Relaxed structures from a DFT study of these cases:
- tetrakis(dimethylamido)hafnium adsorbed on a full inhibitor layer of trichloro(propyl)silane (bound by Si(nPr)Cl3 → SiC3H7* + 3 Cl*; 1.3 per nm²) on bare W(110)
- the reaction Hf(NMe2)4 → Hf(NMe2)3* + NMe2* (Hf(NMe2)4 = tetrakis(dimethylamido)hafnium) at a full inhibitor layer of trichloro(propyl)silane (bound by Si(nPr)Cl3 → SiC3H7* + 3 Cl*; 1.3 per nm²) on bare W(110)
- the reaction [Cl]* + Hf(NMe2)4 → NMe2* + [Cl]Hf(NMe2)3 (Hf(NMe2)4 = tetrakis(dimethylamido)hafnium) at a full inhibitor layer of trichloro(propyl)silane (bound by Si(nPr)Cl3 → SiC3H7* + 3 Cl*; 1.3 per nm²) on bare W(110)
- the reaction Hf(NMe2)4 → C8H23HfN4* + H* (by C-H scission; Hf(NMe2)4 = tetrakis(dimethylamido)hafnium) at a full inhibitor layer of trichloro(propyl)silane (bound by Si(nPr)Cl3 → SiC3H7* + 3 Cl*; 1.3 per nm²) on bare W(110)
- tetrakis(dimethylamido)hafnium adsorbed on a full inhibitor layer of trichloro(propyl)silane (bound by Si(nPr)Cl3 → SiC3H7* + 3 Cl*; 1.3 per nm²), less one molecule per cell, on bare W(110)
- the reaction Hf(NMe2)4 → C8H23HfN4* + H* (by C-H scission; Hf(NMe2)4 = tetrakis(dimethylamido)hafnium) at a full inhibitor layer of trichloro(propyl)silane (bound by Si(nPr)Cl3 → SiC3H7* + 3 Cl*; 1.3 per nm²), less one molecule per cell, on bare W(110)

They can include metastable forms and reference structures, such as a clean host or a free molecule. Learned potentials proposed many of the starting structures, and made any amorphous part.

A slab (C14Cl6H38HfN4Si2W84), relaxed in r2SCAN+rVV10 with the first 42 atoms held:
149
Lattice="12.9382 0 0 -5.9863 11.47 0 0 0 27.5" pbc="T T F"
W 3.862 0.273 6
W 11.586 0.819 6
W 6.373 1.365 6
W 1.159 1.912 6
W 8.883 2.458 6
W 3.669 3.004 6
W -1.545 3.55 6
W 6.179 4.096 6
W 0.965 4.643 6
W 8.69 5.189 6
W 3.476 5.735 6
W -1.738 6.281 6
W 5.986 6.827 6
W 0.772 7.374 6
W 8.497 7.92 6
W 3.283 8.466 6
W -1.931 9.012 6
W 5.793 9.558 6
W 0.579 10.104 6
W -4.635 10.651 6
W 3.09 11.197 6
W 0 0 8.235
W 7.724 0.546 8.235
W 2.51 1.092 8.235
W 10.235 1.639 8.235
W 5.021 2.185 8.235
W -0.193 2.731 8.235
W 7.531 3.277 8.235
W 2.317 3.823 8.235
W 10.042 4.37 8.235
W 4.828 4.916 8.235
W -0.386 5.462 8.235
W 7.338 6.008 8.235
W 2.124 6.554 8.235
W -3.09 7.101 8.235
W 4.635 7.647 8.235
W -0.579 8.193 8.235
W 7.145 8.739 8.235
W 1.931 9.285 8.235
W -3.283 9.832 8.235
W 4.441 10.378 8.235
W -0.772 10.924 8.235
W 11.568 0.835 10.439
W 6.197 4.088 10.447
W 0.76 7.379 10.409
W -1.92 8.999 10.446
W 3.863 0.259 10.479
W 6.366 1.371 10.477
W 1.161 1.918 10.502
W 8.877 2.44 10.471
W 3.666 3.002 10.494
W -1.551 3.549 10.482
W 0.952 4.632 10.499
W 8.685 5.183 10.462
W 3.479 5.737 10.458
W -1.733 6.279 10.465
W 5.993 6.842 10.507
W 8.504 7.929 10.497
W 3.291 8.467 10.48
W 5.793 9.551 10.49
W 0.59 10.121 10.478
W -4.636 10.647 10.473
W 3.083 11.202 10.457
W 12.882 0.055 12.59
W 10.243 1.551 12.594
W 4.992 2.102 12.629
W 7.578 3.313 12.63
W 10.015 4.307 12.625
W -0.381 5.557 12.63
W 7.351 5.989 12.632
W 2.055 6.589 12.614
W -3.113 7.104 12.608
W -0.622 8.182 12.618
W 1.944 9.294 12.582
W 4.498 10.327 12.622
W -0.724 10.986 12.644
W 2.354 3.922 12.685
W 4.905 4.903 12.681
W 4.587 7.548 12.747
W -3.219 9.859 12.69
W 7.742 0.517 12.775
W 2.482 1.096 12.75
W -0.198 2.708 12.762
W 7.188 8.809 12.861
Si 3.425 5.788 14.453
Si -4.716 10.716 14.465
Cl 1.603 2.648 14.647
Cl 5.913 3.324 14.592
Cl -1.255 4.276 14.561
Cl 8.213 7.135 14.636
Cl -1.441 9.558 14.582
Cl 5.271 8.932 14.68
H 9.715 1.867 14.901
H 2.416 9.847 14.876
H 10.219 0.147 15.035
N 8.101 0.495 15.069
C 9.486 0.891 15.373
H 4.585 0.843 15.476
H 0.865 10.331 15.617
C 1.924 10.583 15.557
H 1.523 7.619 15.86
H 12.247 0.973 15.956
H 9.27 4.894 16.099
C 3.398 5.562 16.332
H 3.452 1.854 16.368
C -4.705 10.489 16.353
H 9.665 1.003 16.46
C 4.237 1.094 16.484
H 3.719 4.53 16.522
H 1.269 5.222 16.479
H 7.547 9.65 16.528
H 2.391 10.43 16.536
H 9.943 3.349 16.627
H -3.709 10.123 16.622
Hf 7.232 1.739 16.731
H 6.893 5.44 16.731
H 4.165 6.214 16.767
H 3.775 0.193 16.911
C 9.237 4.137 16.895
C 1.627 7.3 16.901
C 12.38 0.65 16.994
C 2.031 5.834 16.973
H 1.548 1.046 17.069
N 7.901 3.613 17.074
C 0.874 0.204 17.234
H 5.694 11.298 17.176
N 5.314 1.572 17.313
H 0.672 7.477 17.401
H 2.381 7.935 17.377
C 6.989 4.661 17.501
H 12.102 1.481 17.647
H 5.99 4.261 17.689
H 9.603 4.61 17.819
H 2.059 5.51 18.02
H 0.542 10.763 18.344
H -4.989 11.387 18.285
N 8.011 0.79 18.356
H 7.344 5.144 18.423
C 4.869 1.879 18.655
H 9.584 2.128 18.745
H 4.117 2.684 18.652
H 2.124 10.218 18.924
C 1.422 11.066 18.917
H 4.406 1.003 19.133
C 9.145 1.215 19.149
H 9.932 0.445 19.18
H 5.707 2.2 19.279
H 1.106 11.231 19.958
H 8.852 1.419 20.19

A slab (C14Cl6H38HfN4Si2W84), relaxed in r2SCAN+rVV10 with the first 42 atoms held:
149
Lattice="12.9382 0 0 -5.9863 11.47 0 0 0 27.5" pbc="T T F"
W 3.862 0.273 6
W 11.586 0.819 6
W 6.373 1.365 6
W 1.159 1.912 6
W 8.883 2.458 6
W 3.669 3.004 6
W -1.545 3.55 6
W 6.179 4.096 6
W 0.965 4.643 6
W 8.69 5.189 6
W 3.476 5.735 6
W -1.738 6.281 6
W 5.986 6.827 6
W 0.772 7.374 6
W 8.497 7.92 6
W 3.283 8.466 6
W -1.931 9.012 6
W 5.793 9.558 6
W 0.579 10.104 6
W -4.635 10.651 6
W 3.09 11.197 6
W 0 0 8.235
W 7.724 0.546 8.235
W 2.51 1.092 8.235
W 10.235 1.639 8.235
W 5.021 2.185 8.235
W -0.193 2.731 8.235
W 7.531 3.277 8.235
W 2.317 3.823 8.235
W 10.042 4.37 8.235
W 4.828 4.916 8.235
W -0.386 5.462 8.235
W 7.338 6.008 8.235
W 2.124 6.554 8.235
W -3.09 7.101 8.235
W 4.635 7.647 8.235
W -0.579 8.193 8.235
W 7.145 8.739 8.235
W 1.931 9.285 8.235
W -3.283 9.832 8.235
W 4.441 10.378 8.235
W -0.772 10.924 8.235
W 0.753 7.382 10.427
W 8.518 7.913 10.44
W 3.072 11.216 10.442
W 3.858 0.285 10.484
W 11.588 0.804 10.469
W 6.371 1.384 10.451
W 1.171 1.926 10.493
W 8.906 2.469 10.457
W 3.685 3.025 10.525
W -1.529 3.548 10.476
W 6.193 4.09 10.471
W 0.977 4.653 10.5
W 8.693 5.191 10.457
W 3.485 5.739 10.491
W -1.723 6.266 10.466
W 5.991 6.837 10.486
W 3.28 8.485 10.476
W -1.936 9.01 10.463
W 5.786 9.559 10.475
W 0.567 10.112 10.463
W -4.651 10.637 10.477
W 7.742 0.569 12.596
W 2.437 1.041 12.618
W 10.267 1.695 12.643
W -0.214 2.649 12.609
W 7.525 3.266 12.624
W -0.339 5.512 12.645
W 7.355 6.042 12.63
W 2.119 6.647 12.619
W -3.065 7.111 12.586
W 1.889 9.258 12.602
W -0.745 10.98 12.599
W 4.995 2.169 12.73
W 4.919 4.967 12.736
W -0.603 8.17 12.66
W 7.249 8.711 12.679
W -3.247 9.875 12.665
W 4.359 10.438 12.671
W 6.93 11.447 12.712
W 10.057 4.343 12.764
W 4.662 7.658 12.762
W 2.377 3.956 12.859
H 8.347 4.633 13.619
Si 5.811 9.604 14.446
Si 3.515 6.004 14.518
H 9.84 1.539 14.637
Cl 3.191 2.185 14.623
Cl 5.999 3.498 14.607
Cl 0.472 3.975 14.556
Cl 8.275 7.29 14.593
Cl -1.476 9.67 14.601
Cl 2.542 10.604 14.578
C 10.181 4.362 15.057
H -1.701 4.461 15.33
H 9.693 5.292 15.361
C 10.195 2.023 15.621
H 11.292 2.039 15.601
N 9.589 3.282 15.812
H 1.706 8.104 15.803
H 7.004 0.968 15.981
H -0.082 0.212 16.204
C 5.863 9.77 16.324
H 9.861 1.275 16.356
C 3.325 5.85 16.398
H 1.157 5.773 16.464
H -5.006 10.34 16.542
H 5.369 1.242 16.579
H 3.519 4.799 16.647
H 4.872 10.115 16.646
H 6.457 6.495 16.678
H 6.015 8.786 16.781
C 6.947 10.753 16.782
C 6.412 1.078 16.892
H 4.126 6.435 16.861
C 1.746 7.799 16.851
C 1.972 6.3 16.968
H 5.917 4.925 17.273
H 0.805 8.097 17.319
H 2.556 8.357 17.331
H 6.445 0.122 17.437
H 8.751 7.293 17.437
Hf 8.493 3.429 17.538
C 6.548 5.784 17.514
N 6.906 2.175 17.693
N 7.917 5.371 17.72
H -1.613 4.092 17.912
H 1.926 6.001 18.021
C 8.755 6.464 18.16
H -3.147 6.137 18.281
C 6.854 11.067 18.27
H 6.124 6.27 18.409
H 11.882 0.067 18.507
H 0.695 0.278 18.586
H 5.043 2.697 18.561
C 6.071 2.429 18.851
H -0.977 2.746 18.866
C -1.73 3.549 18.857
H 6.934 10.155 18.868
N 9.863 3.024 18.99
H 8.419 6.872 19.126
H 6.466 3.265 19.445
H 6.012 1.555 19.517
H -1.479 4.244 19.673
C 9.696 2.283 20.219
H 10.397 1.436 20.281
H 8.683 1.879 20.293
H 9.874 2.913 21.103

A slab (C14Cl6H38HfN4Si2W84), relaxed in r2SCAN+rVV10 with the first 42 atoms held:
149
Lattice="12.9382 0 0 -5.9863 11.47 0 0 0 27.5" pbc="T T F"
W 3.862 0.273 6
W 11.586 0.819 6
W 6.373 1.365 6
W 1.159 1.912 6
W 8.883 2.458 6
W 3.669 3.004 6
W -1.545 3.55 6
W 6.179 4.096 6
W 0.965 4.643 6
W 8.69 5.189 6
W 3.476 5.735 6
W -1.738 6.281 6
W 5.986 6.827 6
W 0.772 7.374 6
W 8.497 7.92 6
W 3.283 8.466 6
W -1.931 9.012 6
W 5.793 9.558 6
W 0.579 10.104 6
W -4.635 10.651 6
W 3.09 11.197 6
W 0 0 8.235
W 7.724 0.546 8.235
W 2.51 1.092 8.235
W 10.235 1.639 8.235
W 5.021 2.185 8.235
W -0.193 2.731 8.235
W 7.531 3.277 8.235
W 2.317 3.823 8.235
W 10.042 4.37 8.235
W 4.828 4.916 8.235
W -0.386 5.462 8.235
W 7.338 6.008 8.235
W 2.124 6.554 8.235
W -3.09 7.101 8.235
W 4.635 7.647 8.235
W -0.579 8.193 8.235
W 7.145 8.739 8.235
W 1.931 9.285 8.235
W -3.283 9.832 8.235
W 4.441 10.378 8.235
W -0.772 10.924 8.235
W 0.753 7.381 10.428
W 8.517 7.913 10.44
W 3.072 11.216 10.443
W 3.859 0.286 10.482
W 11.588 0.805 10.468
W 6.372 1.384 10.45
W 1.171 1.926 10.493
W 8.905 2.469 10.458
W 3.684 3.025 10.525
W -1.53 3.549 10.476
W 6.193 4.089 10.469
W 0.977 4.653 10.5
W 8.693 5.191 10.457
W 3.485 5.739 10.49
W -1.723 6.267 10.466
W 5.991 6.837 10.486
W 3.281 8.485 10.477
W -1.936 9.01 10.463
W 5.785 9.558 10.476
W 0.568 10.112 10.464
W -4.651 10.637 10.477
W 7.742 0.568 12.597
W 2.437 1.04 12.617
W 10.267 1.695 12.642
W -0.214 2.651 12.61
W 7.522 3.265 12.624
W -0.339 5.512 12.646
W 7.354 6.043 12.629
W 2.121 6.647 12.621
W -3.066 7.11 12.588
W 1.89 9.256 12.603
W -0.744 10.98 12.598
W 4.993 2.169 12.731
W 4.918 4.966 12.732
W -0.601 8.168 12.66
W 7.246 8.712 12.683
W -3.248 9.874 12.66
W 4.364 10.434 12.675
W 6.931 11.45 12.711
W 10.055 4.343 12.767
W 4.664 7.658 12.762
W 2.375 3.955 12.861
H 8.342 4.633 13.617
Si 3.521 6.001 14.517
Si 5.831 9.63 14.458
H 9.804 1.512 14.606
Cl 3.188 2.184 14.622
Cl 5.997 3.498 14.609
Cl 0.468 3.981 14.56
Cl 8.273 7.288 14.593
Cl -1.481 9.666 14.599
Cl 2.541 10.6 14.579
C 10.159 4.342 15.059
H -1.724 4.451 15.337
H 9.658 5.261 15.374
H 11.29 2.03 15.518
C 10.196 1.995 15.577
N 9.581 3.243 15.8
H -4.413 10.264 15.794
H 6.882 0.911 15.946
H 1.833 8.144 15.86
H 9.904 1.234 16.317
C 5.81 9.748 16.346
H 12.588 0.295 16.374
C 3.363 5.835 16.398
H 1.195 5.817 16.476
H 5.272 1.228 16.591
H 3.539 4.778 16.634
H 4.77 9.957 16.62
H 6.564 6.503 16.767
H 6.055 8.767 16.77
C -4.718 10.426 16.832
C 6.318 1.036 16.873
H 4.184 6.399 16.853
C 1.847 7.817 16.902
C 6.752 10.822 16.911
C 2.027 6.309 16.987
H -4.073 11.205 17.247
H 6.339 0.079 17.416
H 5.946 4.963 17.369
H 8.972 7.113 17.395
H 0.908 8.134 17.361
H 2.665 8.34 17.407
H -4.533 9.502 17.387
Hf 8.483 3.33 17.53
C 6.633 5.782 17.597
N 6.863 2.116 17.662
N 7.977 5.283 17.762
H -1.563 3.828 17.926
H 1.978 5.99 18.035
H 6.479 11.017 17.955
C 8.91 6.317 18.153
H -3.022 5.906 18.278
H 6.264 6.287 18.505
H 5.042 2.681 18.591
H -1.021 2.389 18.8
C 6.071 2.386 18.847
C 11.222 3.243 18.84
N 9.846 2.804 18.952
H 8.623 6.789 19.105
H 6.506 3.211 19.43
H 6.012 1.513 19.513
H -1.412 3.871 19.691
H 10.283 1.096 20.119
C 9.639 1.989 20.127
H 8.603 1.647 20.184
H 9.863 2.54 21.053

A slab (C14Cl6H38HfN4Si2W84), relaxed in r2SCAN+rVV10 with the first 42 atoms held:
149
Lattice="12.9382 0 0 -5.9863 11.47 0 0 0 27.5" pbc="T T F"
W 3.862 0.273 6
W 11.586 0.819 6
W 6.373 1.365 6
W 1.159 1.912 6
W 8.883 2.458 6
W 3.669 3.004 6
W -1.545 3.55 6
W 6.179 4.096 6
W 0.965 4.643 6
W 8.69 5.189 6
W 3.476 5.735 6
W -1.738 6.281 6
W 5.986 6.827 6
W 0.772 7.374 6
W 8.497 7.92 6
W 3.283 8.466 6
W -1.931 9.012 6
W 5.793 9.558 6
W 0.579 10.104 6
W -4.635 10.651 6
W 3.09 11.197 6
W 0 0 8.235
W 7.724 0.546 8.235
W 2.51 1.092 8.235
W 10.235 1.639 8.235
W 5.021 2.185 8.235
W -0.193 2.731 8.235
W 7.531 3.277 8.235
W 2.317 3.823 8.235
W 10.042 4.37 8.235
W 4.828 4.916 8.235
W -0.386 5.462 8.235
W 7.338 6.008 8.235
W 2.124 6.554 8.235
W -3.09 7.101 8.235
W 4.635 7.647 8.235
W -0.579 8.193 8.235
W 7.145 8.739 8.235
W 1.931 9.285 8.235
W -3.283 9.832 8.235
W 4.441 10.378 8.235
W -0.772 10.924 8.235
W 0.746 7.368 10.437
W 8.519 7.909 10.431
W 3.077 11.206 10.447
W 3.859 0.263 10.459
W 11.59 0.807 10.476
W 6.377 1.392 10.456
W 1.163 1.91 10.492
W 8.896 2.467 10.466
W 3.673 3.017 10.489
W -1.532 3.568 10.475
W 6.192 4.086 10.457
W 0.969 4.64 10.489
W 8.699 5.178 10.491
W 3.481 5.749 10.478
W -1.736 6.272 10.483
W 5.984 6.821 10.478
W 3.285 8.479 10.489
W -1.943 9.002 10.484
W 5.79 9.552 10.482
W 0.574 10.102 10.458
W -4.641 10.653 10.476
W 7.749 0.53 12.598
W 10.301 1.666 12.575
W 5 2.112 12.608
W -0.172 2.683 12.62
W 7.334 6.058 12.576
W 2.073 6.586 12.612
W -0.604 8.192 12.628
W 7.192 8.715 12.615
W 1.89 9.234 12.617
W -0.742 10.997 12.6
W 2.473 1.105 12.653
W 2.353 3.907 12.702
W 10.012 4.387 12.716
W 4.905 4.891 12.709
W -0.429 5.497 12.736
W -3.136 7.079 12.705
W -3.321 9.859 12.652
W 4.378 10.406 12.708
W 6.907 11.395 12.719
W 7.608 3.215 12.769
W 4.671 7.604 12.81
N 8.971 3.638 14.492
Si 3.47 5.902 14.482
Si 5.853 9.501 14.489
Cl -1.48 9.761 14.538
H 9.972 1.679 14.635
Cl 1.534 2.509 14.612
Cl 5.737 3.317 14.583
Cl 2.582 10.624 14.573
H 7.903 5.368 15.118
C 9.592 2.535 15.238
Cl -0.637 5.147 15.22
Cl -3.214 7.327 15.188
C 8.43 4.51 15.54
H -4.396 10.413 15.723
H 10.451 2.9 15.812
H 8.869 2.059 15.913
H 12.509 0.421 16.061
H 0.894 7.517 16.136
H 7.741 3.952 16.182
H 9.234 4.893 16.179
H 0.78 9.27 16.18
C 3.489 5.625 16.35
C 5.859 9.846 16.354
H 3.771 4.58 16.527
H 5.446 6.492 16.622
H 4.815 10.014 16.643
H 2.467 5.742 16.726
C -4.716 10.734 16.718
C 6.732 11.051 16.738
C 0.712 8.37 16.802
H 4.129 7.605 16.898
H 6.196 8.95 16.885
H 1.864 0.139 16.993
H 8.022 7.02 16.993
Hf -1.624 6.605 17.132
C 4.448 6.572 17.071
N -0.588 8.279 17.444
H -4.477 9.926 17.415
H 1.531 8.406 17.538
H -0.933 10.35 17.597
H 6.443 11.391 17.739
H -0.424 3.247 17.809
H 10.859 3.871 17.899
C 8.229 6.888 18.054
C -0.9 9.452 18.23
N -0.593 5.305 18.308
N -3.286 6.783 18.317
C -1.082 3.944 18.352
H 7.691 5.994 18.405
C 4.532 6.302 18.568
H 7.794 7.746 18.589
H 1.422 4.774 18.679
H -1.874 9.338 18.708
H 4.891 5.288 18.761
C 0.637 5.452 19.047
H 3.551 6.4 19.038
H 1.008 6.475 18.967
H -0.145 9.624 19.01
H 5.214 6.998 19.062
H -1.175 3.582 19.386
C -3.085 6.714 19.761
H -2.026 6.66 20.014
H 0.492 5.224 20.115
H 9.353 5.836 20.197
H -3.506 7.604 20.251

A slab (C14Cl6H38HfN4Si2W84), relaxed in r2SCAN+rVV10 with the first 42 atoms held:
149
Lattice="12.9382 0 0 -5.9863 11.47 0 0 0 27.5" pbc="T T F"
W 3.862 0.273 6
W 11.586 0.819 6
W 6.373 1.365 6
W 1.159 1.912 6
W 8.883 2.458 6
W 3.669 3.004 6
W -1.545 3.55 6
W 6.179 4.096 6
W 0.965 4.643 6
W 8.69 5.189 6
W 3.476 5.735 6
W -1.738 6.281 6
W 5.986 6.827 6
W 0.772 7.374 6
W 8.497 7.92 6
W 3.283 8.466 6
W -1.931 9.012 6
W 5.793 9.558 6
W 0.579 10.104 6
W -4.635 10.651 6
W 3.09 11.197 6
W 0 0 8.235
W 7.724 0.546 8.235
W 2.51 1.092 8.235
W 10.235 1.639 8.235
W 5.021 2.185 8.235
W -0.193 2.731 8.235
W 7.531 3.277 8.235
W 2.317 3.823 8.235
W 10.042 4.37 8.235
W 4.828 4.916 8.235
W -0.386 5.462 8.235
W 7.338 6.008 8.235
W 2.124 6.554 8.235
W -3.09 7.101 8.235
W 4.635 7.647 8.235
W -0.579 8.193 8.235
W 7.145 8.739 8.235
W 1.931 9.285 8.235
W -3.283 9.832 8.235
W 4.441 10.378 8.235
W -0.772 10.924 8.235
W 0.75 7.377 10.443
W 8.517 7.911 10.42
W 3.868 0.275 10.464
W 11.59 0.806 10.48
W 6.374 1.387 10.461
W 1.161 1.918 10.491
W 8.902 2.464 10.465
W 3.669 3.015 10.495
W -1.531 3.562 10.464
W 6.196 4.086 10.46
W 0.974 4.641 10.491
W 8.699 5.176 10.479
W 3.483 5.753 10.476
W -1.733 6.275 10.473
W 5.987 6.822 10.483
W 3.285 8.482 10.491
W -1.936 9.018 10.473
W 5.788 9.551 10.476
W 0.576 10.099 10.467
W -4.631 10.664 10.489
W 3.07 11.206 10.451
W 7.734 0.557 12.603
W 10.295 1.669 12.577
W 5.045 2.164 12.6
W -0.177 2.67 12.631
W 7.368 6.067 12.583
W 2.092 6.593 12.62
W -3.096 7.09 12.634
W -0.595 8.216 12.644
W 7.183 8.717 12.631
W 1.852 9.237 12.645
W -3.348 9.834 12.601
W -0.791 10.975 12.629
W 2.498 1.126 12.716
W 2.382 3.902 12.7
W 10.034 4.409 12.695
W 4.92 4.898 12.709
W -0.399 5.437 12.686
W 4.362 10.399 12.706
W 6.861 11.398 12.722
W 7.612 3.245 12.768
W 4.662 7.615 12.803
N 8.933 3.839 14.469
Si 3.476 5.9 14.488
Si 5.83 9.505 14.493
Cl 1.531 2.565 14.613
Cl 5.768 3.328 14.623
Cl 2.602 10.655 14.561
Cl -2.468 11.101 14.576
H 9.922 1.946 14.788
Cl -2.006 7.897 14.832
H 7.933 5.698 14.862
Cl -0.509 5.076 15.22
C 9.437 2.77 15.342
C 8.46 4.885 15.387
H -5.126 11.365 15.789
H 8.624 2.312 15.92
H 9.299 5.344 15.922
H 10.195 3.17 16.028
H 0.453 9.633 15.961
H 7.765 4.464 16.124
H 1.049 7.99 16.157
H 11.383 0.399 16.276
C 3.59 5.514 16.339
H 5.729 5.803 16.316
H 3.538 4.421 16.428
C 5.631 9.722 16.368
H 4.592 9.455 16.593
C 0.691 8.872 16.718
C -5.501 11.445 16.815
H 2.705 5.908 16.852
H -3.673 8.239 16.917
H 6.265 8.987 16.877
C 5.949 11.133 16.873
C 4.882 6.041 16.969
H 4.84 7.133 17.006
Hf -1.085 6.706 17.1
H 0.703 0.984 17.171
H 8.079 6.951 17.162
H 1.54 9.229 17.32
H -4.93 10.737 17.423
N -0.465 8.552 17.53
H -1.325 10.475 17.464
H -0.707 3.758 17.639
C 8.941 7.464 17.616
N -2.921 6.536 17.927
H 5.592 11.236 17.904
H 1.012 3.733 18.044
C -1.036 9.7 18.189
C 0.036 4.143 18.343
H 5.224 4.394 18.336
C 5.142 5.484 18.363
N 0.052 5.595 18.359
H 8.751 4.939 18.485
H 8.58 7.962 18.528
H 6.069 5.881 18.784
H -1.922 9.409 18.754
C 9.58 5.541 18.886
H -0.321 10.156 18.889
H 4.329 5.736 19.049
H -2.54 4.869 19.145
H 1.994 5.676 19.187
H -0.203 3.739 19.338
H 1.039 7.169 19.333
C 0.986 6.081 19.357
H 9.22 6.013 19.811
H 0.683 5.773 20.369

A slab (C6Cl6H14Si2W84), relaxed in r2SCAN+rVV10 with the first 42 atoms held:
112
Lattice="12.9382 0 0 -5.9863 11.47 0 0 0 27.5" pbc="T T F"
W 3.862 0.273 6
W 11.586 0.819 6
W 6.373 1.365 6
W 1.159 1.912 6
W 8.883 2.458 6
W 3.669 3.004 6
W -1.545 3.55 6
W 6.179 4.096 6
W 0.965 4.643 6
W 8.69 5.189 6
W 3.476 5.735 6
W -1.738 6.281 6
W 5.986 6.827 6
W 0.772 7.374 6
W 8.497 7.92 6
W 3.283 8.466 6
W -1.931 9.012 6
W 5.793 9.558 6
W 0.579 10.104 6
W -4.635 10.651 6
W 3.09 11.197 6
W 0 0 8.235
W 7.724 0.546 8.235
W 2.51 1.092 8.235
W 10.235 1.639 8.235
W 5.021 2.185 8.235
W -0.193 2.731 8.235
W 7.531 3.277 8.235
W 2.317 3.823 8.235
W 10.042 4.37 8.235
W 4.828 4.916 8.235
W -0.386 5.462 8.235
W 7.338 6.008 8.235
W 2.124 6.554 8.235
W -3.09 7.101 8.235
W 4.635 7.647 8.235
W -0.579 8.193 8.235
W 7.145 8.739 8.235
W 1.931 9.285 8.235
W -3.283 9.832 8.235
W 4.441 10.378 8.235
W -0.772 10.924 8.235
W 0.764 7.389 10.424
W 8.511 7.907 10.422
W 3.864 0.271 10.458
W 11.589 0.812 10.491
W 6.365 1.376 10.462
W 1.157 1.911 10.512
W 8.896 2.458 10.455
W 3.671 3.016 10.495
W -1.546 3.545 10.473
W 6.197 4.089 10.454
W 0.97 4.629 10.505
W 8.694 5.189 10.461
W 3.487 5.755 10.47
W -1.733 6.276 10.48
W 5.987 6.823 10.482
W 3.288 8.484 10.492
W -1.935 9.012 10.475
W 5.789 9.554 10.477
W 0.576 10.101 10.466
W -4.633 10.659 10.49
W 3.066 11.206 10.458
W 7.719 0.549 12.615
W 10.249 1.647 12.606
W 5.023 2.147 12.615
W 7.588 3.288 12.642
W -0.335 5.491 12.591
W 7.395 6.054 12.602
W 2.095 6.592 12.624
W 7.19 8.701 12.632
W 1.849 9.226 12.643
W -3.347 9.834 12.61
W -0.799 10.956 12.633
W 2.521 1.133 12.688
W -0.225 2.649 12.749
W 2.397 3.916 12.703
W 10.029 4.345 12.654
W 4.929 4.897 12.705
W -3.092 7.103 12.652
W -0.581 8.21 12.661
W 4.355 10.403 12.708
W 6.829 11.402 12.724
W 4.688 7.608 12.799
Si 3.5 5.885 14.487
Si 5.818 9.492 14.488
Cl 1.591 2.553 14.601
Cl 5.91 3.383 14.571
Cl -1.241 4.249 14.553
Cl 2.568 10.613 14.57
Cl -2.451 11.022 14.597
Cl -1.808 7.639 14.768
H -5.24 11.457 15.712
H 11.268 0.355 16.301
C 3.572 5.49 16.332
H 3.511 4.398 16.413
C 5.63 9.693 16.36
H 5.721 5.707 16.452
H 4.606 9.383 16.592
C 0.409 0.031 16.754
H 2.674 5.889 16.814
H 6.3 8.98 16.853
C 5.895 11.114 16.865
C 4.836 6.002 17.026
H 4.828 7.095 17.021
H 0.589 1.044 17.12
H -4.945 10.814 17.323
H 5.573 11.186 17.91
H 5.015 4.402 18.475
C 4.956 5.492 18.457
H 5.85 5.885 18.945
H 4.089 5.787 19.053
